Relaxed structures from a DFT study of octafluorocyclobutane adsorbed on β-Si3N4(0001) with 6.0 OH and 6.0 NH per nm²

They can include metastable forms and reference structures, such as a clean host or a free molecule. Learned potentials proposed many of the starting structures, and made any amorphous part.

A slab (C4F8H36N60O9Si45), relaxed in r2SCAN+rVV10 with the first 60 atoms held:
162
Lattice="13.1581 0 0 -6.5791 11.3953 0 0 0 29" pbc="T T F"
H 10.907 0.976 5
H 6.859 1.361 5
H 1.971 1.461 5
H 4.328 4.775 5
H 0.28 5.159 5
H 8.55 5.26 5
H -2.251 8.573 5
H 6.859 8.957 5
H 1.971 9.058 5
H 4.546 1.866 5.36
H -0.657 2.727 5.36
H 9.268 3.005 5.359
H -2.033 5.664 5.36
H 5.922 6.525 5.36
H 2.689 6.803 5.359
H 4.546 9.463 5.36
H -0.657 10.323 5.36
H -3.89 10.602 5.359
N 8.772 0 6.197
Si 10.487 0.212 6.197
Si 7.731 1.379 6.197
Si 1.52 2.207 6.197
N -0.203 2.392 6.197
N 4.609 2.426 6.197
N 8.752 2.779 6.197
N 2.193 3.798 6.197
Si 3.908 4.011 6.197
Si 1.152 5.177 6.197
Si 8.099 6.006 6.197
N -1.97 6.225 6.197
N 6.376 6.191 6.197
N 2.173 6.577 6.197
N -4.386 7.597 6.197
Si -2.672 7.809 6.197
Si 7.731 8.975 6.197
Si 1.52 9.804 6.197
N -0.203 9.989 6.197
N 4.609 10.023 6.197
N -4.406 10.375 6.197
N 4.386 0 7.649
N 10.985 1.02 7.649
N 1.97 1.372 7.649
N 6.782 1.406 7.649
Si 5.059 1.591 7.649
Si -1.152 2.42 7.649
Si 9.251 3.586 7.649
N -2.193 3.799 7.649
N 4.406 4.818 7.649
N 0.203 5.205 7.649
N 8.549 5.171 7.649
Si -1.52 5.389 7.649
Si 5.427 6.218 7.649
Si 2.672 7.384 7.649
N 4.386 7.597 7.649
N -2.173 8.617 7.649
N 1.97 8.969 7.649
N 6.782 9.003 7.649
Si 5.059 9.188 7.649
Si -1.152 10.017 7.649
Si -3.908 11.183 7.649
N 8.772 0 9.119
Si 10.492 0.198 9.098
Si 7.739 1.39 9.099
Si 1.505 2.209 9.099
N -0.22 2.397 9.098
N 4.614 2.409 9.101
N 8.764 2.791 9.098
N 2.193 3.798 9.12
Si 3.914 3.997 9.099
Si 1.161 5.189 9.098
Si 8.083 6.009 9.098
N -1.965 6.208 9.098
N 6.357 6.196 9.1
N 2.187 6.59 9.1
N -4.386 7.598 9.12
Si -2.665 7.796 9.1
Si 7.74 8.988 9.098
Si 1.504 9.806 9.098
N -0.222 9.993 9.101
N 4.614 10.005 9.1
N -4.394 10.389 9.1
N 10.996 0.993 10.548
N 4.414 4.794 10.55
N 0.221 5.227 10.549
N 8.52 5.175 10.549
N 1.944 8.973 10.55
N 6.799 9.022 10.55
N 1.941 1.377 10.554
N 6.801 1.428 10.552
Si 5.079 1.588 10.565
Si -1.167 2.405 10.559
Si 9.245 3.606 10.559
Si -1.5 5.383 10.559
Si 5.414 6.203 10.564
Si 2.665 7.403 10.564
N -2.163 8.589 10.555
Si 5.079 9.184 10.564
Si -1.165 10.002 10.566
Si -3.915 11.203 10.563
N 4.386 0 10.66
N -2.194 3.798 10.652
N 4.386 7.597 10.664
Si 10.472 0.222 12.016
Si 7.737 1.364 12.017
Si 1.528 2.222 12.018
N -0.174 2.429 11.963
N 4.568 2.448 11.967
N 8.766 2.735 11.964
Si 3.889 4.021 12.018
Si 1.15 5.159 12.017
Si 8.115 6.014 12.017
N -2.016 6.231 11.964
N 6.412 6.217 11.97
N 2.177 6.533 11.97
Si -2.686 7.809 12.019
Si 7.732 8.954 12.016
Si 1.538 9.815 12.017
N -0.165 10.013 11.97
N 4.57 10.041 11.97
N -4.405 10.329 11.965
N 8.774 0.001 12.143
N 2.191 3.799 12.148
N -4.385 7.595 12.147
H 4.135 1.826 12.648
H 9.535 2.646 12.629
H -0.483 3.138 12.628
H -2.477 5.609 12.628
H 2.945 6.443 12.635
H 6.105 6.926 12.635
H 4.107 9.421 12.635
H -3.641 10.254 12.634
H -0.478 10.708 12.646
H 1.819 0.439 13.243
H -1.292 8.966 13.24
O 10.928 1.091 13.32
O 6.779 1.345 13.335
O 2.009 1.388 13.335
H 11.846 1.401 13.251
H 6.05 1.982 13.277
H 8.447 4.234 13.25
O 4.343 4.891 13.322
O 0.169 5.121 13.321
H 5.263 5.194 13.256
O 8.638 5.183 13.32
H -0.558 5.761 13.251
H 1.867 8.041 13.259
O -2.205 8.644 13.335
O 6.753 8.915 13.322
O 2.065 8.989 13.322
H 6.029 9.557 13.256
F -2.208 11.384 13.893
F -3.773 10.641 15.238
C -2.581 11.226 15.181
F 4.453 2.233 15.255
F -0.407 10.116 15.332
C 4.148 1.163 15.998
C -1.45 10.56 16.041
F 6.536 1.106 16.475
C 5.368 0.538 16.777
F 3.099 1.423 16.776
F -1.904 9.601 16.849
F 5.206 0.487 18.1

A slab (C4F8H36N60O9Si45), relaxed in r2SCAN+rVV10 with the first 60 atoms held:
162
Lattice="13.1581 0 0 -6.5791 11.3953 0 0 0 29" pbc="T T F"
H 10.907 0.976 5
H 6.859 1.361 5
H 1.971 1.461 5
H 4.328 4.775 5
H 0.28 5.159 5
H 8.55 5.26 5
H -2.251 8.573 5
H 6.859 8.957 5
H 1.971 9.058 5
H 4.546 1.866 5.36
H -0.657 2.727 5.36
H 9.268 3.005 5.359
H -2.033 5.664 5.36
H 5.922 6.525 5.36
H 2.689 6.803 5.359
H 4.546 9.463 5.36
H -0.657 10.323 5.36
H -3.89 10.602 5.359
N 8.772 0 6.197
Si 10.487 0.212 6.197
Si 7.731 1.379 6.197
Si 1.52 2.207 6.197
N -0.203 2.392 6.197
N 4.609 2.426 6.197
N 8.752 2.779 6.197
N 2.193 3.798 6.197
Si 3.908 4.011 6.197
Si 1.152 5.177 6.197
Si 8.099 6.006 6.197
N -1.97 6.225 6.197
N 6.376 6.191 6.197
N 2.173 6.577 6.197
N -4.386 7.597 6.197
Si -2.672 7.809 6.197
Si 7.731 8.975 6.197
Si 1.52 9.804 6.197
N -0.203 9.989 6.197
N 4.609 10.023 6.197
N -4.406 10.375 6.197
N 4.386 0 7.649
N 10.985 1.02 7.649
N 1.97 1.372 7.649
N 6.782 1.406 7.649
Si 5.059 1.591 7.649
Si -1.152 2.42 7.649
Si 9.251 3.586 7.649
N -2.193 3.799 7.649
N 4.406 4.818 7.649
N 0.203 5.205 7.649
N 8.549 5.171 7.649
Si -1.52 5.389 7.649
Si 5.427 6.218 7.649
Si 2.672 7.384 7.649
N 4.386 7.597 7.649
N -2.173 8.617 7.649
N 1.97 8.969 7.649
N 6.782 9.003 7.649
Si 5.059 9.188 7.649
Si -1.152 10.017 7.649
Si -3.908 11.183 7.649
N 8.772 -0.001 9.12
Si 10.493 0.199 9.099
Si 7.741 1.391 9.098
Si 1.504 2.21 9.098
N -0.222 2.397 9.1
N 4.614 2.41 9.098
N 8.766 2.792 9.1
N 2.193 3.799 9.119
Si 3.913 3.998 9.099
Si 1.16 5.19 9.099
Si 8.083 6.007 9.099
N -1.965 6.207 9.1
N 6.357 6.195 9.101
N 2.186 6.591 9.101
N -4.387 7.597 9.12
Si -2.666 7.795 9.098
Si 7.739 8.987 9.099
Si 1.505 9.805 9.1
N -0.22 9.993 9.099
N 4.615 10.006 9.1
N -4.394 10.388 9.098
N 10.993 0.996 10.55
N 1.941 1.376 10.548
N 6.8 1.429 10.549
N -2.163 8.59 10.549
Si 5.08 1.586 10.559
Si -1.165 2.405 10.565
Si 9.244 3.605 10.565
N 4.415 4.792 10.553
N 0.22 5.225 10.55
N 8.524 5.176 10.55
Si -1.5 5.386 10.565
Si 5.414 6.203 10.565
Si 2.665 7.403 10.566
N 1.941 8.973 10.555
N 6.801 9.026 10.554
Si 5.08 9.184 10.564
Si -1.168 10.003 10.559
Si -3.912 11.204 10.559
N 4.386 0.001 10.652
N -2.193 3.799 10.665
N 4.386 7.597 10.661
Si 10.467 0.223 12.017
Si 7.73 1.36 12.017
Si 1.536 2.216 12.016
N -0.168 2.417 11.97
N 4.565 2.436 11.965
N 8.757 2.734 11.97
Si 3.891 4.013 12.018
Si 1.152 5.156 12.017
Si 8.116 6.017 12.018
N -2.01 6.244 11.97
N 6.415 6.215 11.967
N 2.175 6.532 11.97
Si -2.686 7.82 12.018
Si 7.74 8.961 12.018
Si 1.526 9.817 12.019
N -0.175 10.025 11.964
N 4.569 10.045 11.966
N -4.389 10.332 11.963
N 8.77 0 12.147
N 2.193 3.796 12.143
N -4.384 7.598 12.148
H 4.104 1.815 12.63
H 9.524 2.645 12.635
H -0.473 3.127 12.635
H -2.471 5.623 12.636
H 2.932 6.457 12.647
H 6.093 6.901 12.648
H 4.121 9.421 12.634
H -3.621 10.245 12.628
H -0.483 10.734 12.629
H 1.832 8.034 13.245
H 6.049 9.6 13.242
H 1.869 0.438 13.252
O 10.922 1.089 13.322
O 6.749 1.322 13.321
O 2.061 1.386 13.32
H 11.841 1.395 13.257
H 6.024 1.963 13.252
H 8.446 4.241 13.257
O 4.354 4.853 13.335
O 0.174 5.113 13.323
H 5.271 5.164 13.277
O 8.643 5.189 13.322
H -0.547 5.759 13.262
O -2.229 8.688 13.321
H -1.312 8.997 13.252
O 2.011 8.985 13.336
O 6.776 8.962 13.335
F 4.385 7.615 13.9
C 4.445 8.022 15.187
F 4.533 9.347 15.239
F 6.303 6.432 15.251
F 2.393 6.7 15.354
C 5.529 7.227 15.997
C 3.308 7.377 16.056
F 4.289 5.186 16.469
C 4.383 6.478 16.78
F 6.278 8.008 16.774
F 2.716 8.25 16.871
F 4.428 6.636 18.103

A slab (C4F8H36N60O9Si45), relaxed in r2SCAN+rVV10 with the first 60 atoms held:
162
Lattice="13.1581 0 0 -6.5791 11.3953 0 0 0 29" pbc="T T F"
H 10.907 0.976 5
H 6.859 1.361 5
H 1.971 1.461 5
H 4.328 4.775 5
H 0.28 5.159 5
H 8.55 5.26 5
H -2.251 8.573 5
H 6.859 8.957 5
H 1.971 9.058 5
H 4.546 1.866 5.36
H -0.657 2.727 5.36
H 9.268 3.005 5.359
H -2.033 5.664 5.36
H 5.922 6.525 5.36
H 2.689 6.803 5.359
H 4.546 9.463 5.36
H -0.657 10.323 5.36
H -3.89 10.602 5.359
N 8.772 0 6.197
Si 10.487 0.212 6.197
Si 7.731 1.379 6.197
Si 1.52 2.207 6.197
N -0.203 2.392 6.197
N 4.609 2.426 6.197
N 8.752 2.779 6.197
N 2.193 3.798 6.197
Si 3.908 4.011 6.197
Si 1.152 5.177 6.197
Si 8.099 6.006 6.197
N -1.97 6.225 6.197
N 6.376 6.191 6.197
N 2.173 6.577 6.197
N -4.386 7.597 6.197
Si -2.672 7.809 6.197
Si 7.731 8.975 6.197
Si 1.52 9.804 6.197
N -0.203 9.989 6.197
N 4.609 10.023 6.197
N -4.406 10.375 6.197
N 4.386 0 7.649
N 10.985 1.02 7.649
N 1.97 1.372 7.649
N 6.782 1.406 7.649
Si 5.059 1.591 7.649
Si -1.152 2.42 7.649
Si 9.251 3.586 7.649
N -2.193 3.799 7.649
N 4.406 4.818 7.649
N 0.203 5.205 7.649
N 8.549 5.171 7.649
Si -1.52 5.389 7.649
Si 5.427 6.218 7.649
Si 2.672 7.384 7.649
N 4.386 7.597 7.649
N -2.173 8.617 7.649
N 1.97 8.969 7.649
N 6.782 9.003 7.649
Si 5.059 9.188 7.649
Si -1.152 10.017 7.649
Si -3.908 11.183 7.649
N 8.771 0 9.12
Si 10.492 0.198 9.098
Si 7.739 1.391 9.1
Si 1.505 2.209 9.099
N -0.22 2.396 9.098
N 4.615 2.409 9.101
N 8.764 2.791 9.098
N 2.193 3.798 9.119
Si 3.914 3.997 9.099
Si 1.162 5.189 9.098
Si 8.083 6.009 9.098
N -1.966 6.208 9.098
N 6.357 6.196 9.1
N 2.187 6.59 9.1
N -4.386 7.598 9.12
Si -2.666 7.796 9.099
Si 7.74 8.988 9.099
Si 1.504 9.806 9.098
N -0.222 9.993 9.1
N 4.614 10.005 9.1
N -4.394 10.389 9.101
N 10.995 0.993 10.549
N 4.414 4.794 10.55
N 0.221 5.228 10.548
N 8.521 5.175 10.549
N 1.945 8.974 10.55
N 1.942 1.378 10.552
N 6.801 1.43 10.555
Si 5.079 1.588 10.566
Si -1.167 2.405 10.559
Si 9.246 3.607 10.559
Si -1.5 5.384 10.559
Si 5.414 6.203 10.564
Si 2.665 7.404 10.564
N -2.163 8.589 10.554
N 6.799 9.023 10.55
Si 5.079 9.184 10.565
Si -1.166 10.001 10.564
Si -3.915 11.202 10.565
N 4.386 0 10.661
N -2.193 3.798 10.652
N 4.386 7.597 10.664
Si 10.471 0.223 12.017
Si 7.738 1.367 12.019
Si 1.529 2.221 12.017
N -0.173 2.426 11.965
N 4.569 2.448 11.969
N 8.769 2.736 11.964
Si 3.888 4.021 12.017
Si 1.15 5.159 12.016
Si 8.115 6.014 12.017
N -2.016 6.233 11.964
N 6.412 6.216 11.97
N 2.176 6.534 11.97
Si -2.688 7.809 12.018
Si 7.731 8.955 12.018
Si 1.538 9.816 12.017
N -0.165 10.013 11.966
N 4.568 10.042 11.97
N -4.405 10.33 11.967
N 8.773 0.003 12.147
N 2.191 3.8 12.143
N -4.386 7.595 12.147
H 4.125 1.83 12.647
H 9.538 2.648 12.628
H -0.48 3.136 12.629
H -2.476 5.611 12.628
H 2.945 6.443 12.635
H 6.105 6.926 12.635
H 4.107 9.421 12.635
H -3.65 10.265 12.648
H -0.481 10.713 12.635
H 6.041 1.995 13.243
H -1.292 8.955 13.244
H 1.836 0.451 13.276
O 10.928 1.091 13.321
O 2.025 1.4 13.335
O 6.774 1.364 13.336
H 11.846 1.4 13.251
H 8.448 4.235 13.252
O 4.34 4.891 13.322
O 0.17 5.12 13.32
H 5.26 5.193 13.261
O 8.639 5.184 13.321
H -0.556 5.76 13.252
H 1.867 8.04 13.257
O -2.208 8.644 13.335
O 6.751 8.913 13.322
O 2.061 8.989 13.322
H 6.029 9.557 13.258
F -2.18 11.39 13.895
C -1.866 11.159 15.188
F 4.587 2.203 15.312
F -4.176 10.356 15.256
F -0.765 10.419 15.26
C 4.72 1.086 16.034
C -3.101 10.633 16.002
F 2.333 1.34 16.454
C 3.406 0.615 16.768
F 5.773 1.181 16.845
F -2.807 9.602 16.793
F 3.527 0.512 18.092

A slab (C4F8H36N60O9Si45), relaxed in r2SCAN+rVV10 with the first 60 atoms held:
162
Lattice="13.1581 0 0 -6.5791 11.3953 0 0 0 29" pbc="T T F"
H 10.907 0.976 5
H 6.859 1.361 5
H 1.971 1.461 5
H 4.328 4.775 5
H 0.28 5.159 5
H 8.55 5.26 5
H -2.251 8.573 5
H 6.859 8.957 5
H 1.971 9.058 5
H 4.546 1.866 5.36
H -0.657 2.727 5.36
H 9.268 3.005 5.359
H -2.033 5.664 5.36
H 5.922 6.525 5.36
H 2.689 6.803 5.359
H 4.546 9.463 5.36
H -0.657 10.323 5.36
H -3.89 10.602 5.359
N 8.772 0 6.197
Si 10.487 0.212 6.197
Si 7.731 1.379 6.197
Si 1.52 2.207 6.197
N -0.203 2.392 6.197
N 4.609 2.426 6.197
N 8.752 2.779 6.197
N 2.193 3.798 6.197
Si 3.908 4.011 6.197
Si 1.152 5.177 6.197
Si 8.099 6.006 6.197
N -1.97 6.225 6.197
N 6.376 6.191 6.197
N 2.173 6.577 6.197
N -4.386 7.597 6.197
Si -2.672 7.809 6.197
Si 7.731 8.975 6.197
Si 1.52 9.804 6.197
N -0.203 9.989 6.197
N 4.609 10.023 6.197
N -4.406 10.375 6.197
N 4.386 0 7.649
N 10.985 1.02 7.649
N 1.97 1.372 7.649
N 6.782 1.406 7.649
Si 5.059 1.591 7.649
Si -1.152 2.42 7.649
Si 9.251 3.586 7.649
N -2.193 3.799 7.649
N 4.406 4.818 7.649
N 0.203 5.205 7.649
N 8.549 5.171 7.649
Si -1.52 5.389 7.649
Si 5.427 6.218 7.649
Si 2.672 7.384 7.649
N 4.386 7.597 7.649
N -2.173 8.617 7.649
N 1.97 8.969 7.649
N 6.782 9.003 7.649
Si 5.059 9.188 7.649
Si -1.152 10.017 7.649
Si -3.908 11.183 7.649
N 8.771 0 9.12
Si 10.492 0.198 9.098
Si 7.739 1.39 9.099
Si 1.505 2.209 9.1
N -0.22 2.396 9.098
N 4.615 2.409 9.1
N 8.764 2.791 9.098
N 2.193 3.798 9.12
Si 3.914 3.997 9.099
Si 1.161 5.189 9.098
Si 8.083 6.009 9.098
N -1.965 6.208 9.098
N 6.357 6.195 9.1
N 2.187 6.59 9.1
N -4.386 7.598 9.119
Si -2.666 7.796 9.099
Si 7.739 8.988 9.099
Si 1.504 9.806 9.099
N -0.222 9.993 9.101
N 4.613 10.005 9.1
N -4.394 10.389 9.101
N 10.995 0.994 10.549
N 4.413 4.794 10.55
N 0.221 5.227 10.549
N 8.52 5.174 10.548
N 6.799 9.023 10.55
N 1.94 1.377 10.555
N 6.801 1.429 10.554
Si 5.08 1.587 10.564
Si -1.168 2.406 10.559
Si 9.245 3.607 10.559
Si -1.5 5.385 10.559
Si 5.413 6.203 10.564
Si 2.665 7.404 10.565
N -2.164 8.59 10.553
N 1.944 8.974 10.55
Si 5.079 9.184 10.564
Si -1.165 10.001 10.565
Si -3.915 11.201 10.566
N 4.386 0 10.661
N -2.193 3.799 10.652
N 4.386 7.597 10.664
Si 10.472 0.223 12.017
Si 7.739 1.364 12.018
Si 1.526 2.22 12.019
N -0.175 2.429 11.964
N 4.569 2.448 11.966
N 8.769 2.735 11.963
Si 3.888 4.021 12.017
Si 1.15 5.158 12.017
Si 8.115 6.014 12.016
N -2.015 6.235 11.965
N 6.411 6.215 11.97
N 2.177 6.532 11.97
Si -2.688 7.811 12.017
Si 7.731 8.954 12.017
Si 1.537 9.815 12.018
N -0.165 10.013 11.967
N 4.569 10.042 11.97
N -4.405 10.33 11.969
N 8.774 0.001 12.147
N 2.19 3.798 12.147
N 8.771 7.594 12.143
H 4.121 1.824 12.634
H 9.537 2.648 12.628
H -0.483 3.138 12.629
H -2.475 5.613 12.629
H 2.945 6.443 12.635
H 6.105 6.926 12.635
H 4.107 9.421 12.635
H -3.648 10.255 12.647
H -0.486 10.698 12.649
H 1.829 0.435 13.242
H 6.049 2.001 13.244
O 10.928 1.091 13.321
O 2.009 1.386 13.336
O 6.776 1.363 13.336
H 11.846 1.4 13.252
H 8.448 4.236 13.252
O 4.343 4.888 13.322
O 0.17 5.12 13.321
H 5.261 5.194 13.256
O 8.639 5.184 13.32
H -0.557 5.761 13.251
H 1.866 8.04 13.258
O -2.226 8.65 13.335
O 6.752 8.91 13.322
H -1.309 8.961 13.279
O 2.064 8.988 13.322
H 6.03 9.556 13.261
F 4.382 0.018 13.892
C 4.42 0.414 15.182
F 4.513 1.738 15.247
F -0.316 10.205 15.268
F -4.211 10.483 15.307
C -1.092 11.006 16.006
C -3.313 11.163 16.028
F -2.347 8.971 16.473
F 6.234 0.384 16.792
F 2.653 0.639 16.829
C -2.253 10.265 16.774
F -2.229 10.434 18.097
